Relaxed structures: Pnma MoO3(100) on F-43m InAs(100)

5 cells of MoO3(100) on 4 of InAs(100), with [02-1] along [01-1]; the film is strained by +4.4% and −1.3% in the plane and −2.0% along its normal. The learned potential PET-MAD placed the film on the substrate, for up to three pairs of terminations. DFT then relaxed up to 6 Å on each side of the interface, with the rest of the substrate held and the rest of the film rigid, and the same atoms of each slab alone.

The interface (32 As, 32 In, 30 Mo and 90 O atoms), relaxed in r2SCAN+rVV10:
184
Lattice="0 8.6093 0 -8.6093 0 0 0 0 57.6" pbc="T T F"
In -4.298 4.301 7.016
In -8.603 8.605 7.016
As -6.111 0.003 7.142
As -2.489 0.003 7.141
As -6.793 4.307 7.141
As -1.806 4.308 7.142
In -6.456 2.156 8.742
In -2.152 2.154 8.741
In -6.457 6.458 8.741
In -2.151 6.461 8.742
As 0 2.145 10.277
As -4.304 2.159 10.278
As -4.305 6.45 10.277
As 0 6.464 10.278
In -4.305 0 11.787
In 0 0 11.787
In -4.305 4.305 11.787
In 0 4.305 11.787
As -6.457 0 13.309
As -2.152 0 13.309
As -6.457 4.305 13.309
As -2.152 4.305 13.309
In -6.457 2.152 14.831
In -2.152 2.152 14.831
In -6.457 6.457 14.831
In -2.152 6.457 14.831
As -4.305 2.152 16.353
As 0 2.152 16.353
As -4.305 6.457 16.353
As 0 6.457 16.353
In -4.305 0 17.875
In 0 0 17.875
In -4.305 4.305 17.875
In 0 4.305 17.875
As -6.457 0 19.397
As -2.152 0 19.397
As -6.457 4.305 19.397
As -2.152 4.305 19.397
In -6.457 2.152 20.919
In -2.152 2.152 20.919
In -6.457 6.457 20.919
In -2.152 6.457 20.919
As -4.305 2.152 22.44
As 0 2.152 22.44
As -4.305 6.457 22.44
As 0 6.457 22.44
In -4.305 0 23.962
In 0 0 23.962
In -4.305 4.305 23.962
In 0 4.305 23.962
As -2.166 8.569 25.442
As -6.444 0.006 25.456
As -6.461 4.348 25.483
As -2.147 4.321 25.458
In -2.101 2.121 26.943
In -6.33 2.161 26.998
In -2.237 6.453 27.049
In -6.547 6.505 27.067
As -8.534 1.677 28.441
As -4.179 2.612 28.514
As -4.387 6.333 28.614
As -0.107 6.702 28.623
In -0.053 4.163 29.015
In -4.173 0.191 29.448
O -2.442 8.371 31.014
O -0.351 3.466 31.141
O -3.763 4.794 31.136
O -7.133 6.483 31.134
O -5.391 1.029 31.188
Mo -2.252 8.338 32.728
O -7.242 2.226 32.824
Mo -0.54 3.196 32.837
Mo -3.958 4.908 32.799
Mo -7.409 6.622 32.784
O -0.417 7.42 32.801
Mo -5.666 1.439 32.854
O -5.535 5.673 33.007
O -3.78 0.496 33.144
O -1.216 1.384 33.114
O -2.113 3.938 33.059
O -4.673 3.065 33.196
O -2.927 6.547 33.198
O -8.12 4.848 33.285
O -6.421 8.241 33.282
O -5.482 1.345 34.998
O -0.273 3.05 34.991
O -1.987 8.219 35.042
O -3.74 4.78 35.063
O -7.19 6.506 35.073
O -8.028 0.47 35.31
O -2.857 2.178 35.292
O -6.288 3.911 35.308
O -1.137 5.622 35.316
O -4.573 7.356 35.306
Mo -1.001 1.229 35.535
Mo -4.422 2.989 35.534
Mo -7.864 4.694 35.532
Mo -2.701 6.423 35.535
Mo -6.159 8.114 35.532
O -1.11 1.312 37.194
O -4.554 3.034 37.194
O -7.998 4.756 37.194
O -2.832 6.478 37.194
O -6.276 8.2 37.194
O -3.692 0.452 37.754
O -7.136 2.174 37.754
O -1.97 3.896 37.754
O -5.414 5.618 37.754
O -0.249 7.34 37.754
Mo -3.564 0.401 39.423
Mo -7.008 2.123 39.423
Mo -1.842 3.845 39.423
Mo -5.286 5.567 39.423
Mo -0.12 7.289 39.423
O -5.484 1.297 39.655
O -0.319 3.019 39.655
O -3.762 4.741 39.655
O -7.206 6.463 39.655
O -2.041 8.185 39.655
O -8.092 0.467 39.885
O -2.926 2.189 39.885
O -6.37 3.91 39.885
O -1.204 5.632 39.885
O -4.648 7.354 39.885
O -3.821 0.495 41.727
O -7.264 2.217 41.727
O -2.099 3.939 41.727
O -5.543 5.661 41.727
O -0.377 7.383 41.727
O -1.262 1.385 41.96
O -4.706 3.107 41.96
O -8.15 4.829 41.96
O -2.984 6.551 41.96
O -6.428 8.272 41.96
Mo -8.345 0.565 42.19
Mo -3.18 2.286 42.19
Mo -6.623 4.008 42.19
Mo -1.458 5.73 42.19
Mo -4.902 7.452 42.19
O -8.212 0.512 43.858
O -3.046 2.234 43.858
O -6.49 3.956 43.858
O -1.324 5.678 43.858
O -4.768 7.4 43.858
O -5.631 1.375 44.426
O -0.466 3.096 44.426
O -3.909 4.818 44.426
O -7.353 6.54 44.426
O -2.188 8.262 44.426
Mo -5.764 1.427 46.091
Mo -0.598 3.149 46.091
Mo -4.042 4.871 46.091
Mo -7.486 6.593 46.091
Mo -2.32 8.315 46.091
O -3.853 0.525 46.328
O -7.297 2.247 46.328
O -2.131 3.969 46.328
O -5.575 5.691 46.328
O -0.409 7.413 46.328
O -1.242 1.367 46.548
O -4.686 3.089 46.548
O -8.13 4.811 46.548
O -2.964 6.533 46.548
O -6.408 8.255 46.548
O -5.522 1.346 48.412
O -0.356 3.068 48.412
O -3.8 4.79 48.412
O -7.244 6.512 48.412
O -2.078 8.234 48.412
O -8.073 0.46 48.648
O -2.907 2.182 48.648
O -6.351 3.904 48.648
O -1.185 5.626 48.648
O -4.629 7.348 48.648
Mo -1 1.289 48.878
Mo -4.444 3.011 48.878
Mo -7.887 4.733 48.878
Mo -2.722 6.455 48.878
Mo -6.165 8.176 48.878
O -1.143 1.346 50.536
O -4.587 3.068 50.536
O -8.03 4.79 50.536
O -2.865 6.512 50.536
O -6.308 8.234 50.536

The strained slab of Pnma MoO3(100) alone (30 Mo and 90 O atoms), relaxed in r2SCAN+rVV10:
120
Lattice="0 8.6093 0 -8.6093 0 0 0 0 33.6" pbc="T T F"
O -5.579 1.401 7.144
O -0.408 3.124 7.144
O -7.297 6.567 7.144
O -2.132 8.286 7.147
O -3.855 4.846 7.15
Mo -5.701 1.485 8.802
Mo -0.535 3.207 8.801
Mo -3.98 4.929 8.807
Mo -7.423 6.651 8.801
Mo -2.257 8.373 8.804
O -3.845 0.481 9.037
O -7.289 2.204 9.034
O -2.123 3.925 9.04
O -5.568 5.649 9.034
O -0.402 7.368 9.041
O -1.219 1.333 9.262
O -4.662 3.054 9.262
O -8.106 4.778 9.261
O -2.939 6.499 9.265
O -6.384 8.222 9.261
O -5.481 1.314 11.12
O -0.318 3.038 11.12
O -3.759 4.756 11.12
O -7.205 6.482 11.121
O -2.038 8.202 11.118
O -8.033 0.426 11.339
O -2.865 2.148 11.339
O -6.31 3.872 11.34
O -1.144 5.591 11.339
O -4.587 7.314 11.344
Mo -0.951 1.254 11.577
Mo -4.395 2.973 11.577
Mo -7.839 4.696 11.577
Mo -2.672 6.42 11.576
Mo -6.118 8.139 11.577
O -1.094 1.304 13.238
O -4.538 3.025 13.238
O -7.982 4.747 13.238
O -2.816 6.469 13.238
O -6.26 8.191 13.238
O -3.676 0.443 13.798
O -7.12 2.165 13.798
O -1.954 3.887 13.798
O -5.398 5.609 13.798
O -0.232 7.331 13.798
Mo -3.548 0.392 15.467
Mo -6.992 2.114 15.467
Mo -1.826 3.836 15.467
Mo -5.27 5.558 15.467
Mo -0.104 7.28 15.467
O -5.468 1.288 15.699
O -0.302 3.01 15.699
O -3.746 4.732 15.699
O -7.19 6.454 15.699
O -2.024 8.176 15.699
O -8.076 0.458 15.929
O -2.91 2.18 15.929
O -6.354 3.902 15.929
O -1.188 5.623 15.929
O -4.632 7.345 15.929
O -3.804 0.486 17.771
O -7.248 2.208 17.771
O -2.083 3.93 17.771
O -5.526 5.652 17.771
O -0.361 7.374 17.771
O -1.246 1.376 18.004
O -4.69 3.098 18.004
O -8.134 4.82 18.004
O -2.968 6.542 18.004
O -6.412 8.264 18.004
Mo -8.329 0.556 18.234
Mo -3.163 2.277 18.234
Mo -6.607 3.999 18.234
Mo -1.442 5.721 18.234
Mo -4.885 7.443 18.234
O -8.196 0.503 19.902
O -3.03 2.225 19.902
O -6.474 3.947 19.902
O -1.308 5.669 19.902
O -4.752 7.391 19.902
O -5.615 1.366 20.47
O -0.45 3.088 20.47
O -3.893 4.809 20.47
O -7.337 6.531 20.47
O -2.171 8.253 20.47
Mo -5.747 1.418 22.135
Mo -0.582 3.14 22.135
Mo -4.026 4.862 22.135
Mo -7.469 6.584 22.135
Mo -2.304 8.306 22.135
O -3.837 0.516 22.372
O -7.281 2.238 22.372
O -2.115 3.96 22.372
O -5.559 5.682 22.372
O -0.393 7.404 22.372
O -1.226 1.359 22.592
O -4.67 3.08 22.592
O -8.113 4.802 22.592
O -2.948 6.524 22.592
O -6.391 8.246 22.592
O -5.506 1.337 24.455
O -0.34 3.059 24.455
O -3.784 4.781 24.455
O -7.228 6.503 24.455
O -2.062 8.225 24.455
O -8.057 0.452 24.692
O -2.891 2.173 24.692
O -6.335 3.895 24.692
O -1.169 5.617 24.692
O -4.613 7.339 24.692
Mo -0.984 1.28 24.922
Mo -4.427 3.002 24.922
Mo -7.871 4.724 24.922
Mo -2.705 6.446 24.922
Mo -6.149 8.167 24.922
O -1.127 1.337 26.58
O -4.57 3.059 26.58
O -8.014 4.781 26.58
O -2.848 6.503 26.58
O -6.292 8.225 26.58

The interface (32 As, 32 In, 30 Mo and 90 O atoms), relaxed in r2SCAN+rVV10:
184
Lattice="0 8.6093 0 -8.6093 0 0 0 0 60.48" pbc="T T F"
As -2.156 0.004 7.795
As -6.461 4.309 7.795
In -2.152 1.643 9.725
In -6.458 2.656 9.711
In -6.457 5.948 9.725
In -2.154 6.961 9.711
As -8.605 2.158 11.165
As -4.31 2.157 11.164
As -4.301 6.463 11.165
As -0.005 6.462 11.164
In -8.585 0.006 12.713
In -4.329 0.006 12.712
In -4.281 4.311 12.713
In -0.025 4.31 12.712
As -6.457 0 14.225
As -2.152 0 14.225
As -6.457 4.305 14.225
As -2.152 4.305 14.225
In -6.457 2.152 15.747
In -2.152 2.152 15.747
In -6.457 6.457 15.747
In -2.152 6.457 15.747
As -4.305 2.152 17.268
As 0 2.152 17.268
As -4.305 6.457 17.268
As 0 6.457 17.268
In -4.305 0 18.79
In 0 0 18.79
In -4.305 4.305 18.79
In 0 4.305 18.79
As -6.457 0 20.312
As -2.152 0 20.312
As -6.457 4.305 20.312
As -2.152 4.305 20.312
In -6.457 2.152 21.834
In -2.152 2.152 21.834
In -6.457 6.457 21.834
In -2.152 6.457 21.834
As -4.305 2.152 23.356
As 0 2.152 23.356
As -4.305 6.457 23.356
As 0 6.457 23.356
In -4.305 0 24.878
In 0 0 24.878
In -4.305 4.305 24.878
In 0 4.305 24.878
As -6.457 0 26.4
As -2.152 0 26.4
As -6.457 4.305 26.4
As -2.152 4.305 26.4
In -6.506 2.164 27.934
In -6.445 6.441 27.89
In -2.118 6.456 27.922
In -2.216 2.158 27.973
As -8.555 6.397 29.444
As -4.303 6.709 29.372
As -0.04 1.946 29.463
As -4.388 2.339 29.549
In -8.577 4.152 30.808
In -3.88 4.62 30.837
In -5.025 0.233 30.969
In -7.914 8.462 30.996
As -1.863 4.617 32.442
O -7.402 4.23 32.929
As -5.686 7.14 32.892
O -0.483 7.96 32.852
O -5.812 1.32 32.991
O -2.124 2.907 33.048
O -4.492 5.781 32.979
O -4.977 7.811 34.404
Mo -0.591 7.816 34.598
Mo -5.877 1.135 34.712
Mo -7.541 4.423 34.653
O -8.371 6.106 34.705
O -1.489 0.889 34.767
Mo -2.305 2.519 34.855
O -3.221 4.318 34.894
Mo -3.973 5.92 34.881
O -2.359 6.911 34.91
O -7.491 0.127 35.02
O -6.662 2.738 35.014
O -4.056 1.757 35.078
O -0.588 3.532 35.118
O -5.824 5.254 35.177
O -2.331 2.656 36.844
O -4.095 6.166 36.803
O -0.617 7.849 36.827
O -5.781 0.946 36.906
O -7.548 4.461 36.973
O -3.191 0.075 37.181
O -8.377 1.846 37.219
O -4.916 3.526 37.217
O -1.536 5.295 37.195
O -6.669 7.021 37.221
Mo -7.563 0.178 37.456
Mo -4.158 1.887 37.455
Mo -0.632 3.612 37.458
Mo -5.913 5.361 37.454
Mo -2.321 7.065 37.456
O -7.534 0.128 39.115
O -4.09 1.85 39.115
O -0.646 3.572 39.115
O -5.812 5.294 39.115
O -2.368 7.015 39.115
O -1.508 0.988 39.675
O -6.673 2.71 39.675
O -3.229 4.432 39.675
O -8.395 6.154 39.675
O -4.951 7.876 39.675
Mo -1.457 0.86 41.343
Mo -6.622 2.582 41.343
Mo -3.179 4.304 41.343
Mo -8.344 6.025 41.343
Mo -4.901 7.747 41.343
O -5.796 1.058 41.575
O -2.353 2.78 41.575
O -7.518 4.502 41.575
O -4.074 6.224 41.575
O -0.631 7.946 41.575
O -3.244 0.222 41.806
O -8.41 1.944 41.806
O -4.966 3.666 41.806
O -1.522 5.388 41.806
O -6.688 7.109 41.806
O -1.55 1.117 43.647
O -6.716 2.838 43.647
O -3.272 4.56 43.647
O -8.438 6.282 43.647
O -4.994 8.004 43.647
O -7.606 0.28 43.88
O -4.162 2.002 43.88
O -0.719 3.724 43.88
O -5.884 5.446 43.88
O -2.44 7.168 43.88
Mo -3.342 0.476 44.11
Mo -8.507 2.197 44.11
Mo -5.064 3.919 44.11
Mo -1.62 5.641 44.11
Mo -6.785 7.363 44.11
O -3.289 0.342 45.778
O -8.455 2.064 45.778
O -5.011 3.786 45.778
O -1.568 5.508 45.778
O -6.733 7.23 45.778
O -5.874 1.205 46.346
O -2.43 2.927 46.346
O -7.596 4.649 46.346
O -4.152 6.371 46.346
O -0.708 8.093 46.346
Mo -5.926 1.338 48.011
Mo -2.483 3.059 48.011
Mo -7.648 4.781 48.011
Mo -4.205 6.503 48.011
Mo -0.761 8.225 48.011
O -1.581 1.149 48.248
O -6.746 2.871 48.248
O -3.303 4.593 48.248
O -8.468 6.315 48.248
O -5.024 8.036 48.248
O -7.588 0.26 48.468
O -4.145 1.982 48.468
O -0.701 3.704 48.468
O -5.867 5.425 48.468
O -2.423 7.147 48.468
O -5.846 1.096 50.332
O -2.402 2.818 50.332
O -7.567 4.54 50.332
O -4.124 6.262 50.332
O -0.68 7.983 50.332
O -3.238 0.203 50.569
O -8.403 1.925 50.569
O -4.96 3.647 50.569
O -1.516 5.369 50.569
O -6.681 7.09 50.569
Mo -7.51 0.017 50.799
Mo -4.066 1.739 50.799
Mo -0.622 3.461 50.799
Mo -5.788 5.183 50.799
Mo -2.344 6.905 50.799
O -7.567 0.16 52.456
O -4.123 1.882 52.456
O -0.68 3.604 52.456
O -5.845 5.326 52.456
O -2.402 7.048 52.456
